Relaxed structures from a DFT study of the Al-terminated θ-CuAl2(110) / 11.5 Cl atoms per nm² / Al2-terminated θ-CuAl2(110) junction

They can include metastable forms and reference structures, such as a clean host or a free molecule. Learned potentials proposed many of the starting structures, and made any amorphous part.

The stack (Al66Cl7Cu36), relaxed in r2SCAN under constraints:
109
Lattice="8.357 0 0 -4.0471 7.3117 0 0 0 43" pbc="T T F"
Al 3.536 1.273 6.5
Al -0.599 3.71 6.5
Al 3.624 6.147 6.5
Cu 1.425 0.054 7.27
Cu -0.642 1.273 7.27
Cu 5.647 2.492 7.27
Cu 3.58 3.71 7.27
Cu 1.512 4.929 7.27
Cu -0.555 6.147 7.27
Al 5.603 0.054 8.041
Al 1.469 2.492 8.041
Al -2.666 4.929 8.041
Al 0 0 9.392
Al 2.85 0.109 9.392
Al 4.222 2.437 9.392
Al -1.285 2.546 9.392
Al 0.088 4.874 9.392
Al 2.937 4.983 9.392
Al 5.603 0.054 10.744
Al 1.469 2.492 10.744
Al -2.666 4.929 10.744
Cu 1.429 0.057 11.494
Cu -0.645 1.263 11.482
Cu 5.642 2.488 11.483
Cu 3.58 3.717 11.49
Cu 1.509 4.928 11.488
Cu -0.555 6.149 11.496
Al 3.543 1.279 12.302
Al -0.606 3.701 12.251
Al 3.621 6.151 12.299
Al 6.286 1.248 13.576
Al 0.754 1.327 13.583
Al 2.177 3.65 13.581
Al 5.004 3.739 13.581
Al -1.983 6.09 13.593
Al 0.879 6.211 13.571
Al -0.585 3.725 14.945
Al 3.513 1.262 15.073
Al 3.643 6.16 15.066
Cu 1.517 4.904 15.632
Cu 1.421 0.108 15.687
Cu -0.68 1.287 15.693
Cu 3.629 3.725 15.714
Cu -0.546 6.146 15.651
Al 5.657 2.509 16.052
Al 1.449 2.519 16.393
Al -2.641 5.096 16.494
Al 1.584 7.24 16.455
Al 0.173 5.041 17.763
Cl 0.975 3.15 18.695
Cl -1.852 5.048 18.79
Cl 1.312 6.691 18.798
Cl 4.233 2.424 20.598
Cl 2.966 5.133 22.125
Cl 1.077 2.162 22.156
Cl -0.544 6.404 22.179
Al 3.311 2.858 22.459
Al 3.771 0.3 23.9
Al 0.486 1.025 24.078
Al 3.529 6.116 24.111
Cu 4.112 2.488 24.672
Al 6.195 1.074 25.23
Al -2.201 5.991 25.45
Al 2.011 3.541 25.61
Cu 2.021 1.106 26.012
Cu 6.156 3.489 26.02
Cu -0.102 2.303 26.077
Cu 4.124 4.727 26.051
Cu 2.046 5.986 26.079
Cu -0.01 7.162 26.202
Al -0.119 4.728 26.775
Al 4.145 7.209 26.954
Al 4.125 2.296 27.096
Al 6.849 2.286 28.195
Al 1.311 2.36 28.214
Al 2.693 4.723 28.217
Al 5.513 4.791 28.2
Al -1.478 7.147 28.225
Al 1.427 7.259 28.232
Al -0.093 4.767 29.509
Al 4.139 7.2 29.581
Al 4.047 2.332 29.687
Cu 1.939 1.108 30.319
Cu -0.128 2.327 30.319
Cu 6.161 3.546 30.319
Cu 4.094 4.764 30.319
Cu 2.027 5.983 30.319
Cu -0.041 7.201 30.319
Al 6.118 1.108 31.089
Al 1.983 3.546 31.089
Al -2.152 5.983 31.089
Al 0.514 1.054 32.441
Al 3.364 1.163 32.441
Al 4.736 3.491 32.441
Al -0.771 3.6 32.441
Al 0.602 5.928 32.441
Al 3.451 6.037 32.441
Al 6.118 1.108 33.792
Al 1.983 3.546 33.792
Al -2.152 5.983 33.792
Cu 1.939 1.108 34.563
Cu -0.128 2.327 34.563
Cu 6.161 3.546 34.563
Cu 4.094 4.764 34.563
Cu 2.027 5.983 34.563
Cu -0.041 7.201 34.563
Al 4.05 2.327 35.333
Al -0.085 4.764 35.333
Al 4.138 7.201 35.333

The stack (Al66Cl7Cu36), relaxed in r2SCAN under constraints:
109
Lattice="8.357 0 0 -4.0471 7.3117 0 0 0 43" pbc="T T F"
Al 3.536 1.273 6.5
Al -0.599 3.71 6.5
Al 3.624 6.147 6.5
Cu 1.425 0.054 7.27
Cu -0.642 1.273 7.27
Cu 5.647 2.492 7.27
Cu 3.58 3.71 7.27
Cu 1.512 4.929 7.27
Cu -0.555 6.147 7.27
Al 5.603 0.054 8.041
Al 1.469 2.492 8.041
Al -2.666 4.929 8.041
Al 0 0 9.392
Al 2.85 0.109 9.392
Al 4.222 2.437 9.392
Al -1.285 2.546 9.392
Al 0.088 4.874 9.392
Al 2.937 4.983 9.392
Al 5.603 0.054 10.744
Al 1.469 2.492 10.744
Al -2.666 4.929 10.744
Cu 1.432 0.06 11.483
Cu -0.642 1.273 11.485
Cu 5.648 2.491 11.492
Cu 3.58 3.716 11.479
Cu 1.511 4.927 11.488
Cu -0.552 6.147 11.503
Al 3.536 1.279 12.289
Al -0.597 3.702 12.294
Al 3.626 6.152 12.265
Al 0.761 1.329 13.581
Al 6.295 1.258 13.59
Al 2.188 3.643 13.564
Al 5.013 3.759 13.565
Al -1.975 6.106 13.593
Al 0.894 6.207 13.591
Al 3.651 6.177 14.968
Al 3.514 1.224 15.054
Al -0.556 3.731 15.067
Cu 1.554 4.899 15.636
Cu 1.425 0.088 15.685
Cu -0.666 1.277 15.713
Cu 3.64 3.705 15.653
Cu -0.552 6.133 15.693
Al 5.657 2.476 16.055
Al 1.481 2.481 16.405
Al -2.685 5.082 16.474
Al 1.574 7.204 16.481
Al 2.847 4.754 17.773
Cl 1.821 3.017 18.771
Cl 4.872 5.049 18.757
Cl 1.898 6.555 18.764
Cl 4.749 1.832 20.718
Cl 1.531 1.523 22.188
Cl 3.36 4.514 22.195
Cl -0.105 5.797 22.218
Al 3.746 2.247 22.538
Al 0.158 6.987 23.949
Al 0.921 0.414 24.124
Al 3.957 5.508 24.168
Cu 4.535 1.858 24.743
Al 6.626 0.461 25.283
Al -1.772 5.377 25.498
Al 2.441 2.927 25.665
Cu 2.447 0.491 26.067
Cu 0.328 1.691 26.125
Cu 6.584 2.875 26.074
Cu 4.553 4.113 26.104
Cu 2.476 5.373 26.134
Cu 0.419 6.552 26.253
Al 0.309 4.116 26.827
Al 4.576 6.596 27.006
Al 4.553 1.683 27.158
Al 7.282 1.671 28.247
Al 1.742 1.743 28.266
Al 3.125 4.107 28.271
Al 5.945 4.176 28.253
Al -1.046 6.53 28.278
Al 1.859 6.643 28.285
Al 0.342 4.15 29.561
Al 4.574 6.583 29.634
Al 4.483 1.715 29.746
Cu 2.374 0.491 30.371
Cu 0.307 1.71 30.371
Cu 6.596 2.928 30.371
Cu 4.529 4.147 30.371
Cu 2.462 5.366 30.371
Cu 0.394 6.584 30.371
Al 6.553 0.491 31.142
Al 2.418 2.928 31.142
Al -1.717 5.366 31.142
Al 0.949 0.437 32.493
Al 3.799 0.546 32.493
Al 5.172 2.874 32.493
Al -0.336 2.983 32.493
Al 1.037 5.311 32.493
Al 3.887 5.42 32.493
Al 6.553 0.491 33.845
Al 2.418 2.928 33.845
Al -1.717 5.366 33.845
Cu 2.374 0.491 34.615
Cu 0.307 1.71 34.615
Cu 6.596 2.928 34.615
Cu 4.529 4.147 34.615
Cu 2.462 5.366 34.615
Cu 0.394 6.584 34.615
Al 4.485 1.71 35.385
Al 0.351 4.147 35.385
Al 4.573 6.584 35.385

The stack (Al66Cl7Cu36), relaxed in r2SCAN under constraints:
109
Lattice="8.357 0 0 -4.0471 7.3117 0 0 0 43" pbc="T T F"
Al 3.536 1.273 6.5
Al -0.599 3.71 6.5
Al 3.624 6.147 6.5
Cu 1.425 0.054 7.27
Cu -0.642 1.273 7.27
Cu 5.647 2.492 7.27
Cu 3.58 3.71 7.27
Cu 1.512 4.929 7.27
Cu -0.555 6.147 7.27
Al 5.603 0.054 8.041
Al 1.469 2.492 8.041
Al -2.666 4.929 8.041
Al 0 0 9.392
Al 2.85 0.109 9.392
Al 4.222 2.437 9.392
Al -1.285 2.546 9.392
Al 0.088 4.874 9.392
Al 2.937 4.983 9.392
Al 5.603 0.054 10.744
Al 1.469 2.492 10.744
Al -2.666 4.929 10.744
Cu 1.43 0.056 11.493
Cu -0.644 1.263 11.481
Cu 5.642 2.488 11.482
Cu 3.58 3.716 11.49
Cu 1.51 4.928 11.487
Cu -0.554 6.149 11.496
Al 3.543 1.278 12.3
Al -0.605 3.701 12.251
Al 3.622 6.151 12.299
Al 6.289 1.245 13.572
Al 0.757 1.326 13.582
Al 2.178 3.65 13.582
Al 5.006 3.739 13.577
Al -1.981 6.091 13.592
Al 0.881 6.208 13.571
Al -0.578 3.724 14.944
Al 3.513 1.26 15.07
Al 3.645 6.159 15.065
Cu 1.52 4.903 15.636
Cu 1.424 0.105 15.689
Cu -0.674 1.286 15.69
Cu 3.632 3.723 15.711
Cu -0.542 6.144 15.651
Al 5.661 2.507 16.035
Al 1.453 2.516 16.398
Al 1.585 7.243 16.445
Al -2.635 5.09 16.481
Al 0.198 5.029 17.77
Cl 1.027 3.144 18.709
Cl -1.841 5 18.771
Cl 1.298 6.728 18.782
Cl 6.793 1.884 21.542
Cl 1.679 0.018 21.759
Cl 3.678 3.373 21.76
Cl 0.32 5.1 21.762
Al 5.255 2.121 22.989
Al -0.572 6.539 23.055
Al 3.587 4.6 23.671
Al -3.5 6.791 23.658
Cu 4.283 0.756 24.524
Al -2.055 4.47 24.804
Al 2.33 6.822 24.93
Al 2.172 1.993 25.203
Cu 6.334 1.977 25.541
Cu 4.293 3.168 25.594
Cu 0.16 5.678 25.59
Cu -1.872 6.869 25.554
Cu 0.069 0.778 25.653
Cu 2.209 4.419 25.663
Al 0.008 3.263 26.276
Al 4.372 5.623 26.498
Al 4.293 0.751 26.823
Al 5.709 3.257 27.746
Al -1.271 5.604 27.749
Al 7.027 0.728 27.755
Al 1.476 0.803 27.781
Al 2.87 3.173 27.789
Al 1.593 5.685 27.766
Al 0.076 3.229 29.031
Al 4.347 5.64 29.127
Al 4.227 0.783 29.36
Cu 0.058 0.778 29.881
Cu 6.348 1.996 29.881
Cu 4.28 3.215 29.881
Cu 2.213 4.434 29.881
Cu 0.146 5.652 29.881
Cu -1.922 6.871 29.881
Al 2.169 1.996 30.652
Al -1.966 4.434 30.652
Al 2.257 6.871 30.652
Al 4.923 1.942 32.003
Al -0.584 2.051 32.003
Al 0.788 4.379 32.003
Al 3.638 4.488 32.003
Al -3.347 6.817 32.003
Al -0.497 6.925 32.003
Al 2.169 1.996 33.355
Al -1.966 4.434 33.355
Al 2.257 6.871 33.355
Cu 0.058 0.778 34.125
Cu 6.348 1.996 34.125
Cu 4.28 3.215 34.125
Cu 2.213 4.434 34.125
Cu 0.146 5.652 34.125
Cu -1.922 6.871 34.125
Al 4.237 0.778 34.896
Al 0.102 3.215 34.896
Al 4.324 5.652 34.896

The stack (Al66Cl7Cu36), relaxed in r2SCAN under constraints:
109
Lattice="8.357 0 0 -4.0471 7.3117 0 0 0 43" pbc="T T F"
Al 3.536 1.273 6.5
Al -0.599 3.71 6.5
Al 3.624 6.147 6.5
Cu 1.425 0.054 7.27
Cu -0.642 1.273 7.27
Cu 5.647 2.492 7.27
Cu 3.58 3.71 7.27
Cu 1.512 4.929 7.27
Cu -0.555 6.147 7.27
Al 5.603 0.054 8.041
Al 1.469 2.492 8.041
Al -2.666 4.929 8.041
Al 0 0 9.392
Al 2.85 0.109 9.392
Al 4.222 2.437 9.392
Al -1.285 2.546 9.392
Al 0.088 4.874 9.392
Al 2.937 4.983 9.392
Al 5.603 0.054 10.744
Al 1.469 2.492 10.744
Al -2.666 4.929 10.744
Cu 1.423 0.048 11.478
Cu -0.641 1.265 11.509
Cu 5.65 2.494 11.469
Cu 3.585 3.715 11.474
Cu 1.513 4.927 11.506
Cu -0.556 6.157 11.478
Al 3.535 1.288 12.238
Al -0.616 3.72 12.266
Al 3.641 6.125 12.301
Al 0.8 1.326 13.566
Al 6.3 1.291 13.57
Al 2.208 3.684 13.592
Al 4.989 3.753 13.593
Al -1.978 6.057 13.572
Al 0.84 6.146 13.571
Al 3.537 1.231 14.907
Al -0.612 3.735 15
Al 3.651 6.155 15.079
Cu 1.447 0.041 15.648
Cu 5.607 0.043 15.635
Cu -0.631 1.31 15.672
Cu 3.577 3.732 15.728
Cu -0.547 6.092 15.655
Al 1.501 2.424 16.134
Al 5.621 2.423 16.105
Al -2.671 5.029 16.477
Al 1.542 5.044 16.454
Al -0.589 6.545 17.978
Cl -2.32 5.277 18.786
Cl 1.203 5.365 18.776
Cl 3.405 1.059 19.061
Cl 6.073 2.393 21.695
Cl 0.904 0.488 21.852
Cl 2.923 3.848 21.856
Cl -0.435 5.596 21.872
Al 4.474 2.579 23.072
Al -1.33 7.059 23.124
Al 2.827 5.075 23.768
Al 4.093 7.267 23.756
Cu 3.523 1.234 24.629
Al 5.542 4.95 24.917
Al 1.571 7.297 25.03
Al 1.408 2.472 25.305
Cu 1.416 0.035 25.643
Cu 5.571 2.452 25.646
Cu 3.534 3.644 25.686
Cu -0.6 6.157 25.687
Cu -0.692 1.254 25.753
Cu 1.45 4.896 25.761
Al -0.754 3.741 26.373
Al 3.609 6.101 26.601
Al 3.53 1.226 26.925
Al 4.943 3.736 27.844
Al -2.036 6.082 27.845
Al 6.263 1.204 27.853
Al 0.712 1.28 27.879
Al 2.106 3.65 27.887
Al 0.829 6.161 27.863
Al -0.691 3.708 29.128
Al 3.578 6.119 29.227
Al 3.459 1.262 29.461
Cu 1.358 0.038 29.979
Cu 7.647 1.257 29.979
Cu 5.58 2.475 29.979
Cu 3.513 3.694 29.979
Cu 1.445 4.912 29.979
Cu -0.622 6.131 29.979
Al 5.536 0.038 30.749
Al 1.402 2.475 30.749
Al 5.624 4.912 30.749
Al 2.783 0.092 32.101
Al 4.155 2.421 32.101
Al -1.352 2.53 32.101
Al 0.021 4.858 32.101
Al 2.87 4.967 32.101
Al 4.243 7.295 32.101
Al 5.536 0.038 33.452
Al 1.402 2.475 33.452
Al 5.624 4.912 33.452
Cu 1.358 0.038 34.222
Cu 7.647 1.257 34.222
Cu 5.58 2.475 34.222
Cu 3.513 3.694 34.222
Cu 1.445 4.912 34.222
Cu -0.622 6.131 34.222
Al 3.469 1.257 34.993
Al -0.666 3.694 34.993
Al 3.557 6.131 34.993

The stack (Al66Cl7Cu36), relaxed in r2SCAN under constraints:
109
Lattice="8.357 0 0 -4.0471 7.3117 0 0 0 43" pbc="T T F"
Al 3.536 1.273 6.5
Al -0.599 3.71 6.5
Al 3.624 6.147 6.5
Cu 1.425 0.054 7.27
Cu -0.642 1.273 7.27
Cu 5.647 2.492 7.27
Cu 3.58 3.71 7.27
Cu 1.512 4.929 7.27
Cu -0.555 6.147 7.27
Al 5.603 0.054 8.041
Al 1.469 2.492 8.041
Al -2.666 4.929 8.041
Al 0 0 9.392
Al 2.85 0.109 9.392
Al 4.222 2.437 9.392
Al -1.285 2.546 9.392
Al 0.088 4.874 9.392
Al 2.937 4.983 9.392
Al 5.603 0.054 10.744
Al 1.469 2.492 10.744
Al -2.666 4.929 10.744
Cu 1.432 0.06 11.484
Cu -0.642 1.274 11.485
Cu 5.648 2.491 11.492
Cu 3.579 3.716 11.48
Cu 1.511 4.928 11.489
Cu -0.552 6.148 11.504
Al 3.536 1.28 12.29
Al -0.597 3.703 12.294
Al 3.626 6.152 12.266
Al 0.762 1.332 13.58
Al 6.294 1.259 13.589
Al 2.187 3.648 13.568
Al 5.013 3.762 13.563
Al -1.975 6.109 13.595
Al 0.894 6.208 13.593
Al 3.651 6.183 14.969
Al 3.514 1.23 15.054
Al -0.553 3.738 15.066
Cu 1.555 4.906 15.645
Cu 1.425 0.092 15.685
Cu -0.666 1.283 15.711
Cu 3.64 3.712 15.654
Cu -0.553 6.138 15.696
Al 5.659 2.486 16.048
Al 1.485 2.485 16.402
Al -2.688 5.089 16.483
Al 1.572 7.215 16.478
Al 2.827 4.778 17.779
Cl 1.85 3.003 18.772
Cl 4.849 5.056 18.767
Cl 1.874 6.59 18.778
Cl 5.875 2.924 21.752
Cl -0.572 6.233 21.766
Cl 0.717 1.012 21.92
Cl 2.732 4.393 21.934
Al 2.557 0.227 23.17
Al 4.314 3.151 23.175
Al 7.957 0.498 23.823
Al 2.633 5.625 23.835
Cu 3.316 1.759 24.672
Al -3.008 5.486 24.944
Al 5.418 0.521 25.089
Al 1.212 3.001 25.359
Cu 1.212 0.57 25.737
Cu 5.371 2.984 25.708
Cu 3.336 4.178 25.75
Cu -0.805 6.682 25.717
Cu -0.892 1.792 25.817
Cu 1.25 5.427 25.82
Al -0.955 4.277 26.433
Al 3.417 6.629 26.654
Al 3.329 1.753 26.974
Al 6.063 1.73 27.916
Al 0.517 1.813 27.945
Al 1.913 4.183 27.948
Al 4.748 4.263 27.907
Al -2.228 6.609 27.907
Al 0.629 6.687 27.918
Al -0.883 4.238 29.189
Al 3.388 6.647 29.285
Al 3.269 1.791 29.514
Cu 1.167 0.567 30.041
Cu -0.901 1.785 30.041
Cu 5.389 3.004 30.041
Cu 3.322 4.223 30.041
Cu 1.254 5.441 30.041
Cu -0.813 6.66 30.041
Al 5.345 0.567 30.811
Al 1.211 3.004 30.811
Al -2.924 5.441 30.811
Al -0.258 0.512 32.163
Al 2.592 0.621 32.163
Al 3.964 2.95 32.163
Al -1.543 3.058 32.163
Al -0.171 5.387 32.163
Al 2.679 5.496 32.163
Al 5.345 0.567 33.514
Al 1.211 3.004 33.514
Al -2.924 5.441 33.514
Cu 1.167 0.567 34.285
Cu -0.901 1.785 34.285
Cu 5.389 3.004 34.285
Cu 3.322 4.223 34.285
Cu 1.254 5.441 34.285
Cu -0.813 6.66 34.285
Al 3.278 1.785 35.055
Al -0.857 4.223 35.055
Al 3.366 6.66 35.055

The stack (Al66Cl7Cu36), relaxed in r2SCAN under constraints:
109
Lattice="8.357 0 0 -4.0471 7.3117 0 0 0 43" pbc="T T F"
Al 3.536 1.273 6.5
Al -0.599 3.71 6.5
Al 3.624 6.147 6.5
Cu 1.425 0.054 7.27
Cu -0.642 1.273 7.27
Cu 5.647 2.492 7.27
Cu 3.58 3.71 7.27
Cu 1.512 4.929 7.27
Cu -0.555 6.147 7.27
Al 5.603 0.054 8.041
Al 1.469 2.492 8.041
Al -2.666 4.929 8.041
Al 0 0 9.392
Al 2.85 0.109 9.392
Al 4.222 2.437 9.392
Al -1.285 2.546 9.392
Al 0.088 4.874 9.392
Al 2.937 4.983 9.392
Al 5.603 0.054 10.744
Al 1.469 2.492 10.744
Al -2.666 4.929 10.744
Cu 1.43 0.056 11.493
Cu -0.645 1.262 11.481
Cu 5.642 2.488 11.484
Cu 3.581 3.717 11.49
Cu 1.51 4.927 11.486
Cu -0.554 6.149 11.496
Al 3.543 1.279 12.3
Al -0.605 3.701 12.252
Al 3.622 6.151 12.299
Al 6.289 1.249 13.577
Al 0.755 1.33 13.58
Al 2.18 3.65 13.581
Al 5.006 3.738 13.582
Al -1.981 6.09 13.591
Al 0.886 6.21 13.568
Al -0.583 3.726 14.946
Al 3.518 1.266 15.074
Al 3.647 6.16 15.063
Cu 1.52 4.902 15.632
Cu -0.537 6.151 15.644
Cu 1.426 0.111 15.681
Cu -0.676 1.287 15.693
Cu 3.633 3.725 15.715
Al 5.662 2.51 16.059
Al 1.453 2.518 16.397
Al -2.634 5.099 16.482
Al 1.591 7.239 16.455
Al 0.196 5.027 17.758
Cl 0.97 3.13 18.707
Cl -1.837 5.086 18.759
Cl 1.337 6.666 18.802
Cl 4.96 2.434 20.644
Cl 1.99 2.222 22.179
Cl -0.79 4.674 22.228
Cl 3.674 5.318 22.179
Al 4.144 3.031 22.506
Al -1.742 3.864 23.94
Al 4.377 6.381 24.112
Al 1.399 1.252 24.156
Cu 4.863 2.512 24.716
Al 7.104 1.367 25.269
Al -1.263 6.332 25.491
Al 2.919 3.833 25.648
Cu 4.973 0.233 26.06
Cu 2.906 1.411 26.092
Cu 0.797 2.618 26.12
Cu 5.055 5.006 26.051
Cu 2.979 6.281 26.114
Cu -1.229 3.848 26.243
Al 0.85 5.123 26.814
Al 0.743 0.19 26.993
Al 5.032 2.588 27.138
Al 3.524 0.164 28.241
Al 6.363 0.208 28.234
Al -0.614 2.544 28.273
Al 2.219 2.664 28.256
Al 3.617 5.018 28.253
Al -1.921 5.14 28.265
Al 0.834 5.08 29.548
Al 0.754 0.2 29.621
Al 4.969 2.637 29.728
Cu 4.931 0.2 30.358
Cu 2.864 1.419 30.358
Cu 0.797 2.637 30.358
Cu -1.271 3.856 30.358
Cu 5.019 5.075 30.358
Cu 2.951 6.293 30.358
Al 7.042 1.419 31.129
Al 2.908 3.856 31.129
Al -1.227 6.293 31.129
Al 1.439 1.365 32.48
Al 4.289 1.473 32.48
Al 5.661 3.802 32.48
Al 0.154 3.91 32.48
Al 1.527 6.239 32.48
Al 4.376 6.348 32.48
Al 7.042 1.419 33.831
Al 2.908 3.856 33.831
Al -1.227 6.293 33.831
Cu 4.931 0.2 34.602
Cu 2.864 1.419 34.602
Cu 0.797 2.637 34.602
Cu -1.271 3.856 34.602
Cu 5.019 5.075 34.602
Cu 2.951 6.293 34.602
Al 0.753 0.2 35.372
Al 4.975 2.637 35.372
Al 0.84 5.075 35.372

The stack (Al66Cl7Cu36), relaxed in r2SCAN under constraints:
109
Lattice="8.357 0 0 -4.0471 7.3117 0 0 0 43" pbc="T T F"
Al 3.536 1.273 6.5
Al -0.599 3.71 6.5
Al 3.624 6.147 6.5
Cu 1.425 0.054 7.27
Cu -0.642 1.273 7.27
Cu 5.647 2.492 7.27
Cu 3.58 3.71 7.27
Cu 1.512 4.929 7.27
Cu -0.555 6.147 7.27
Al 5.603 0.054 8.041
Al 1.469 2.492 8.041
Al -2.666 4.929 8.041
Al 0 0 9.392
Al 2.85 0.109 9.392
Al 4.222 2.437 9.392
Al -1.285 2.546 9.392
Al 0.088 4.874 9.392
Al 2.937 4.983 9.392
Al 5.603 0.054 10.744
Al 1.469 2.492 10.744
Al -2.666 4.929 10.744
Cu 1.429 0.057 11.493
Cu -0.645 1.263 11.48
Cu 5.642 2.489 11.482
Cu 3.58 3.717 11.489
Cu 1.509 4.928 11.486
Cu -0.554 6.149 11.495
Al -0.605 3.701 12.249
Al 3.542 1.279 12.299
Al 3.622 6.151 12.298
Al 6.286 1.247 13.572
Al 0.755 1.329 13.58
Al 2.177 3.651 13.58
Al 5.004 3.74 13.578
Al -1.984 6.092 13.59
Al 0.88 6.209 13.569
Al -0.583 3.727 14.94
Al 3.511 1.264 15.068
Al 3.643 6.16 15.06
Cu 1.518 4.904 15.632
Cu -0.545 6.148 15.646
Cu 1.421 0.109 15.685
Cu -0.679 1.289 15.689
Cu 3.629 3.725 15.712
Al 5.658 2.512 16.041
Al 1.448 2.52 16.39
Al 1.583 7.245 16.436
Al -2.639 5.096 16.479
Al 0.185 5.034 17.756
Cl 0.978 3.143 18.706
Cl -1.845 5.036 18.779
Cl 1.303 6.714 18.786
Cl 6.24 2.364 21.658
Cl 3.097 3.709 21.676
Cl -2.843 7.182 21.713
Cl 0.27 5.409 21.93
Al 4.638 2.605 23.052
Al -1.135 6.694 23.165
Al 2.301 5.075 23.348
Al 4.1 6.914 23.635
Cu 3.533 1.171 24.458
Al 5.663 4.854 24.845
Al 1.568 7.274 25.019
Al 1.443 2.409 25.092
Cu 3.56 3.623 25.444
Cu 5.595 2.412 25.543
Cu -2.619 7.296 25.538
Cu 7.697 1.171 25.559
Cu 1.478 4.826 25.61
Cu -0.58 6.078 25.593
Al -0.68 3.632 26.286
Al 3.641 6.016 26.443
Al 3.54 1.199 26.766
Al 0.737 1.222 27.728
Al 6.295 1.15 27.706
Al 2.137 3.596 27.721
Al 4.964 3.669 27.699
Al -2.01 6.01 27.713
Al 0.858 6.104 27.726
Al -0.652 3.632 28.993
Al 3.62 6.046 29.083
Al 3.497 1.189 29.302
Cu 7.684 1.185 29.834
Cu 5.617 2.403 29.834
Cu 3.549 3.622 29.834
Cu 1.482 4.84 29.834
Cu -0.585 6.059 29.834
Cu -2.653 7.278 29.834
Al 1.438 2.403 30.604
Al 5.66 4.84 30.604
Al 1.526 7.278 30.604
Al 2.819 0.02 31.956
Al 4.192 2.349 31.956
Al -1.316 2.457 31.956
Al 0.057 4.786 31.956
Al 2.907 4.895 31.956
Al 4.279 7.223 31.956
Al 1.438 2.403 33.307
Al 5.66 4.84 33.307
Al 1.526 7.278 33.307
Cu 7.684 1.185 34.078
Cu 5.617 2.403 34.078
Cu 3.549 3.622 34.078
Cu 1.482 4.84 34.078
Cu -0.585 6.059 34.078
Cu -2.653 7.278 34.078
Al 3.505 1.185 34.848
Al -0.629 3.622 34.848
Al 3.593 6.059 34.848

The stack (Al66Cl7Cu36), relaxed in r2SCAN under constraints:
109
Lattice="8.357 0 0 -4.0471 7.3117 0 0 0 43" pbc="T T F"
Al 3.536 1.273 6.5
Al -0.599 3.71 6.5
Al 3.624 6.147 6.5
Cu 1.425 0.054 7.27
Cu -0.642 1.273 7.27
Cu 5.647 2.492 7.27
Cu 3.58 3.71 7.27
Cu 1.512 4.929 7.27
Cu -0.555 6.147 7.27
Al 5.603 0.054 8.041
Al 1.469 2.492 8.041
Al -2.666 4.929 8.041
Al 0 0 9.392
Al 2.85 0.109 9.392
Al 4.222 2.437 9.392
Al -1.285 2.546 9.392
Al 0.088 4.874 9.392
Al 2.937 4.983 9.392
Al 5.603 0.054 10.744
Al 1.469 2.492 10.744
Al -2.666 4.929 10.744
Cu 1.429 0.055 11.482
Cu -0.643 1.266 11.488
Cu 5.643 2.489 11.484
Cu 3.578 3.715 11.48
Cu 1.51 4.931 11.499
Cu -0.552 6.151 11.505
Al 3.534 1.283 12.282
Al -0.602 3.705 12.262
Al 3.63 6.146 12.278
Al 6.282 1.238 13.559
Al 0.777 1.336 13.573
Al 2.185 3.664 13.593
Al 5.011 3.756 13.564
Al -1.972 6.107 13.599
Al 0.861 6.181 13.586
Al 3.477 1.283 15.008
Al -0.566 3.742 14.955
Al 3.701 6.129 14.994
Cu 1.426 0.105 15.694
Cu -0.653 1.303 15.661
Cu 3.635 3.718 15.697
Cu 1.532 4.904 15.707
Cu -0.553 6.147 15.721
Al 5.661 2.517 16.01
Al 1.591 7.283 16.09
Al 1.462 2.51 16.401
Al -2.651 5.082 16.467
Al 0.16 5.03 17.835
Cl 1.081 3.121 18.695
Cl -1.931 4.73 18.724
Cl 0.908 6.525 19.486
Cl 7.192 1.38 20.903
Cl 4.179 3.038 21.075
Cl -2.047 7.268 21.082
Al 0.065 6.571 21.683
Cl -0.194 4.368 21.777
Al 5.706 1.754 22.389
Al 4.158 4.288 22.982
Al -2.937 6.48 23.048
Cu 4.709 0.191 23.734
Al -1.435 4.114 24.045
Al 2.854 6.412 24.237
Al 2.691 1.561 24.548
Cu 6.858 1.569 24.816
Cu 4.843 2.748 24.788
Cu 0.577 0.387 25.033
Cu 2.764 4.002 24.969
Cu 0.713 5.283 25.004
Cu -1.359 6.44 24.954
Al 0.532 2.869 25.594
Al 4.892 5.211 25.829
Al 4.816 0.346 26.067
Al 6.221 2.825 27.04
Al 7.54 0.335 27.088
Al 2.021 0.4 27.109
Al 3.421 2.762 27.096
Al -0.75 5.173 27.098
Al 2.146 5.269 27.092
Al 0.622 2.822 28.361
Al 4.874 5.239 28.461
Al 4.778 0.384 28.63
Cu 0.603 0.375 29.198
Cu 6.893 1.594 29.198
Cu 4.825 2.812 29.198
Cu 2.758 4.031 29.198
Cu 0.691 5.25 29.198
Cu -1.377 6.468 29.198
Al 2.714 1.594 29.968
Al -1.42 4.031 29.968
Al 2.802 6.468 29.968
Al 5.468 1.539 31.32
Al -0.039 1.648 31.32
Al 1.333 3.977 31.32
Al 4.183 4.085 31.32
Al -2.801 6.414 31.32
Al 0.048 6.523 31.32
Al 2.714 1.594 32.671
Al -1.42 4.031 32.671
Al 2.802 6.468 32.671
Cu 0.603 0.375 33.442
Cu 6.893 1.594 33.442
Cu 4.825 2.812 33.442
Cu 2.758 4.031 33.442
Cu 0.691 5.25 33.442
Cu -1.377 6.468 33.442
Al 4.782 0.375 34.212
Al 0.647 2.812 34.212
Al 4.869 5.25 34.212
